Relaxed surfaces of FeAl7Si8O28 (P1)

Miller indices refer to the conventional cell with roughly a = 6.9 Å, b = 9.5 Å, c = 7.7 Å, alpha = 113.6°, beta = 90.0°, gamma = 89.9°. A slab's termination, or an adsorbate's site, needn't be the most stable one. Unless it was free, the lattice is the bulk crystal's, which may come from another functional.

A (10-1) slab (21 Al, 3 Fe, 84 O and 24 Si atoms, net moment 15 μB), relaxed in r2SCAN with the first 44 atoms held:
132
Lattice="9.5754 0 0 3.1153 9.8788 0 0 0 28.1802" pbc="T T F"
O 6.696 7.487 12.013
O 6.737 0.041 12.071
O 5.215 2.596 12.08
O 8.23 4.898 12.116
O 9.354 0.306 12.246
O 10.872 5.22 12.243
Al 6.711 3.765 12.265
Fe 8.285 8.694 12.312
O 2.651 1.88 12.555
O 4.142 6.822 12.554
Al 1.515 0.571 12.76
Al 3.017 5.507 12.784
Si 7.989 0.015 13.132
Si 9.514 4.938 13.144
Si 5.488 7.436 13.138
Si 3.975 2.512 13.172
O 3.661 4.048 13.688
O 11.231 8.391 13.736
O 5.233 8.979 13.665
O 9.671 3.452 13.779
O 6.509 4 13.982
O 8.07 8.899 14.106
O 9.275 6.061 14.244
O 7.715 1.088 14.27
O 4.523 1.649 14.437
O 6.047 6.597 14.405
O 1.017 1.084 14.526
O 2.524 6.027 14.55
Si 10.252 2.612 15.04
Si 11.783 7.575 15.028
Si 4.679 0.203 15.148
Si 6.242 5.131 15.068
Al 4.703 9.497 15.448
Al 3.148 4.568 15.461
O 1.987 3.28 15.649
O 3.533 8.221 15.625
Al 7.509 1.354 15.977
O 4.889 4.836 15.977
Al 9.057 6.34 15.953
O 6.423 9.777 16.006
O 9.033 2.46 16.138
O 7.52 5.238 16.098
O 10.552 7.522 16.13
O 5.961 0.239 16.167
O 3.755 2.446 7.17
O 7.757 0.206 7.308
O 6.804 4.055 7.27
O 9.405 5.192 7.309
O 5.437 7.403 7.296
O 8.287 8.851 7.382
O 1.111 1.507 7.493
O 2.782 6.437 7.498
Fe 5.464 2.839 7.844
Al 9.375 0.436 7.962
Al 11.026 5.391 7.96
Al 7.014 7.768 8.023
Si 2.428 2.257 8.093
Si 8.048 4.724 8.071
Si 4.065 7.219 8.135
Si 9.547 9.572 8.117
O 1.996 3.787 8.683
O 3.552 8.747 8.696
O 7.565 6.11 8.98
O 6.001 1.048 9.067
O 8.459 3.555 9.127
O 10.071 8.389 9.097
O 2.907 1.402 9.403
O 4.94 3.647 9.373
O 4.481 6.369 9.481
O 6.56 8.574 9.456
O 9.02 0.95 9.689
O 10.664 5.858 9.69
Si 3.141 0.038 10.21
Si 4.686 4.966 10.22
Si 8.818 2.493 10.271
Si 10.416 7.384 10.281
Al 1.641 4.319 10.552
Al 3.187 9.294 10.555
Al 5.945 1.307 10.94
Al 7.499 6.219 10.938
O 10.167 2.983 10.952
O 11.728 7.944 10.977
O 3.333 4.678 11.108
O 4.889 9.652 11.085
O 4.441 0.251 11.201
O 7.455 2.437 11.205
O 6.032 5.08 11.167
O 9.038 7.254 11.179
O 6.696 2.706 16.946
O 9.792 5.016 17
O 8.321 7.682 17.024
O 8.173 0.03 17.064
O 1.292 0.45 17.13
O 2.886 5.388 17.138
O 5.588 7.117 17.24
O 3.997 2.161 17.265
Al 9.832 8.785 17.282
Fe 8.301 3.818 17.377
Al 2.986 0.79 17.683
Al 4.588 5.741 17.655
Si 5.357 2.658 17.916
Si 6.938 7.59 17.932
Si 9.505 0.224 18.017
Si 11.095 5.141 18.009
O 5.191 4.195 18.537
O 6.73 9.12 18.551
O 9.206 1.582 18.773
O 1.69 3.742 18.775
O 10.788 6.461 18.807
O 3.267 8.729 18.808
O 5.742 1.592 19.043
O 7.285 6.469 19.022
O 9.789 8.938 19.259
O 2.636 1.339 19.529
O 8.248 3.997 19.454
O 4.194 6.302 19.516
Si 6.22 0.488 20.135
Si 2.152 2.876 20.097
Si 3.709 7.831 20.108
Si 7.757 5.462 20.211
Al 10.325 7.299 20.225
Al 8.778 2.333 20.263
Al 4.79 4.725 20.259
Al 6.358 9.638 20.272
O 3.46 3.651 20.698
O 5.025 8.579 20.732
O 4.868 0.02 20.92
O 7.477 1.232 20.852
O 8.995 6.277 20.882
O 10.378 2.66 20.97
O 6.38 5.021 20.971
O 11.913 7.637 20.956

A (1-11) slab (21 Al, 3 Fe, 84 O and 24 Si atoms, net moment 15 μB), relaxed in r2SCAN with the first 44 atoms held:
132
Lattice="9.5833 0 0 -3.126 9.8707 0 0 0 28.1547" pbc="T T F"
O 7.685 2.42 12.013
O 1.123 0.089 12.072
O -0.414 5.014 12.067
O 6.11 7.335 12.054
Al 9.171 1.23 12.215
Al 7.618 6.154 12.223
O 0.64 9.641 12.201
O 2.211 4.617 12.269
O 3.555 8.05 12.529
O 5.121 3.141 12.562
Al 3.961 4.424 12.748
Al 2.38 9.328 12.71
Si 2.409 0.047 13.106
Si 6.457 2.487 13.118
Si 0.841 4.933 13.135
Si 4.874 7.418 13.151
O 6.144 0.937 13.555
O 4.557 5.888 13.666
O 2.581 1.522 13.769
O 1.007 6.411 13.774
O 8.965 0.966 13.927
O 7.407 5.875 13.927
O 0.555 3.825 14.241
O -0.963 8.797 14.209
O 7.022 3.28 14.42
O 5.434 8.251 14.428
O 3.402 3.934 14.515
O 1.845 8.803 14.452
Si 3.08 2.411 15.026
Si 7.158 4.773 15.047
Si 1.568 7.283 15.02
Si 5.619 9.736 15.055
Fe 5.604 0.495 15.434
Al 4.049 5.381 15.425
O 2.903 6.679 15.637
O 4.426 1.855 15.691
O 5.784 5.058 15.923
Al -1.148 8.564 15.928
O 7.434 0.167 16.006
Al 0.366 3.62 15.964
O 1.87 2.455 16.142
O -1.151 4.766 16.096
O 0.339 7.378 16.126
O -2.666 9.708 16.069
O 4.801 7.536 7.215
O 6.344 2.566 7.251
O 0.673 4.796 7.261
O -0.899 9.731 7.264
O -0.348 1.123 7.379
O -1.878 6.093 7.435
O 2.098 8.491 7.44
O 3.665 3.507 7.453
Al 2.31 4.547 7.901
Al 0.736 9.512 7.908
Al 7.921 2.193 7.99
Al 6.355 7.145 8.001
Si 3.406 7.703 8.031
Si 0.89 0.33 8.075
Si 4.963 2.743 8.088
Si -0.64 5.276 8.096
O 2.895 6.164 8.536
O 4.456 1.213 8.653
O -1.116 3.842 8.954
O -2.7 8.772 8.952
O 1.4 1.373 9.202
O -0.071 6.31 9.23
O 7.432 1.358 9.393
O 5.384 3.581 9.434
O 5.832 6.301 9.389
O 3.825 8.503 9.407
O 1.916 4.003 9.599
O 0.338 8.996 9.63
Si 7.156 0.025 10.175
Si 5.613 4.97 10.194
Si 1.74 2.508 10.275
Si 0.139 7.493 10.287
Al 4.09 0.668 10.517
Fe 2.516 5.692 10.52
Al -1.149 3.705 10.917
Al 6.822 8.635 10.94
O 5.782 0.271 11.035
O 3.093 2.036 10.962
O 6.97 4.834 11.126
O 4.29 5.231 11.123
O 1.486 7.116 11.064
O 5.363 9.755 11.149
O 0.357 2.587 11.192
O -1.249 7.527 11.176
O 2.664 0.033 16.984
O -0.356 2.253 17.001
O 1.064 4.959 17.019
O -1.913 7.202 16.962
O 3.776 4.574 17.099
O 2.221 9.379 17.149
Al 1.176 1.144 17.24
O 6.509 2.818 17.209
Al -0.398 6.096 17.24
O 4.932 7.729 17.213
Al 5.474 4.175 17.641
Al 3.933 9.103 17.641
Si 7.84 2.309 17.907
Si 6.288 7.244 17.881
Si 2.408 4.798 17.976
Si 0.839 9.669 17.98
O 7.639 0.782 18.523
O 6.115 5.711 18.482
O 2.156 3.438 18.729
O 0.472 8.33 18.72
O 4.194 1.163 18.773
O 2.598 6.172 18.775
O 6.613 8.343 18.996
O 8.172 3.374 19.055
O 1.131 0.977 19.209
O -0.445 5.899 19.213
O 5.099 3.573 19.456
O 3.521 8.576 19.513
Si 4.628 2.061 20.072
Si -0.838 4.469 20.102
Si 2.987 7.071 20.088
Si -2.475 9.43 20.093
Al 7.267 0.279 20.243
Al 1.697 2.62 20.157
Al 0.034 7.563 20.182
Fe 5.712 5.22 20.367
O 5.937 1.329 20.718
O 0.419 3.706 20.783
O 4.281 6.334 20.772
O -1.242 8.654 20.812
O 8.896 0.041 20.888
O 3.257 2.26 20.918
O 1.612 7.256 20.925
O 7.459 4.97 20.98

A (110) slab (14 Al, 2 Fe, 56 O and 16 Si atoms, net moment 10 μB), relaxed in r2SCAN with the first 46 atoms held:
88
Lattice="7.7066 0 0 -3.8466 11.188 0 0 0 28.6588" pbc="T T F"
O 4.467 9.007 11.502
O 3.24 0.055 11.699
O 5.921 0.014 12.141
O -0.694 8.596 12.116
Al 0.574 10.018 12.087
Si 1.9 0.731 12.228
Si 5.768 1.651 12.34
O 2.489 6.802 12.278
O 2.048 2.364 12.446
Al 0.564 3.562 12.515
O -0.691 4.989 12.493
O -0.61 2.327 12.894
O 4.471 4.573 13.062
O 4.524 1.911 13.385
Al 3.28 3.342 13.398
O 1.793 4.546 13.453
Si 5.815 5.24 13.588
O 1.432 0.108 13.656
Si 1.971 6.174 13.685
O -2.043 6.874 13.803
O 0.713 9.547 13.849
Al -0.556 8.091 13.862
O 0.634 6.867 14.197
O 3.274 9.049 14.37
O 3.163 6.397 14.805
Al 4.438 7.813 14.779
O -1.788 9.018 14.849
Si 1.957 9.758 14.912
O -1.391 4.624 15.005
O 6.008 0.195 15.123
Si -1.987 10.637 15.071
O 3.113 2.934 15.164
Fe 4.389 1.392 15.261
O 3.191 0.092 15.685
O 0.626 2.4 15.807
Al 7.146 1.176 16.158
O -3.179 10.892 16.166
O 5.708 2.397 16.279
Si 1.947 3.128 16.302
O 1.469 9.147 16.33
Si 5.823 4.033 16.434
O 1.777 4.757 16.521
Al 3.283 5.939 16.573
O 4.554 7.375 16.555
O 4.47 4.711 16.925
O -0.604 6.947 17.121
O 4.806 8.114 8.009
O -2.326 11.068 7.989
Si -2.658 9.607 8.6
O -0.497 2.062 8.834
Al 0.471 0.693 9.174
Al 4.569 6.854 9.189
O 3.594 10.203 9.329
O 6.008 4.593 9.485
O 2.982 6.908 9.704
O -1.456 9.316 9.693
Si -1.072 3.122 9.897
O 0.551 6.664 10.467
O -2.018 6.877 10.556
O 0.246 3.759 10.707
Al -0.675 5.496 10.701
Si 1.935 7.336 10.845
O 5.547 2.336 10.865
O 0.73 0.538 11.037
Si -1.843 8.469 11.012
O 1.772 9.007 11.069
Al 3.259 10.169 11.115
Al 0.596 5.796 17.537
O -0.719 4.254 17.634
O 2.093 6.949 17.583
Si -1.976 7.515 17.642
O 2.233 2.406 17.758
Si 1.932 8.612 17.792
O -0.184 0.979 17.966
O -1.861 9.111 18.025
Al -3.174 10.434 17.965
O 3.266 9.316 18.279
Si 1.14 1.642 18.744
O 0.804 9.029 18.88
O 5.357 6.672 18.968
O 1.755 0.157 19.189
O 0.3 5.788 19.326
Al -0.426 4.1 19.487
Fe -0.786 9.391 19.594
O 0.566 2.727 19.784
Si -1.151 6.385 20.061
O -1.474 4.913 20.669
O -0.947 7.873 20.69
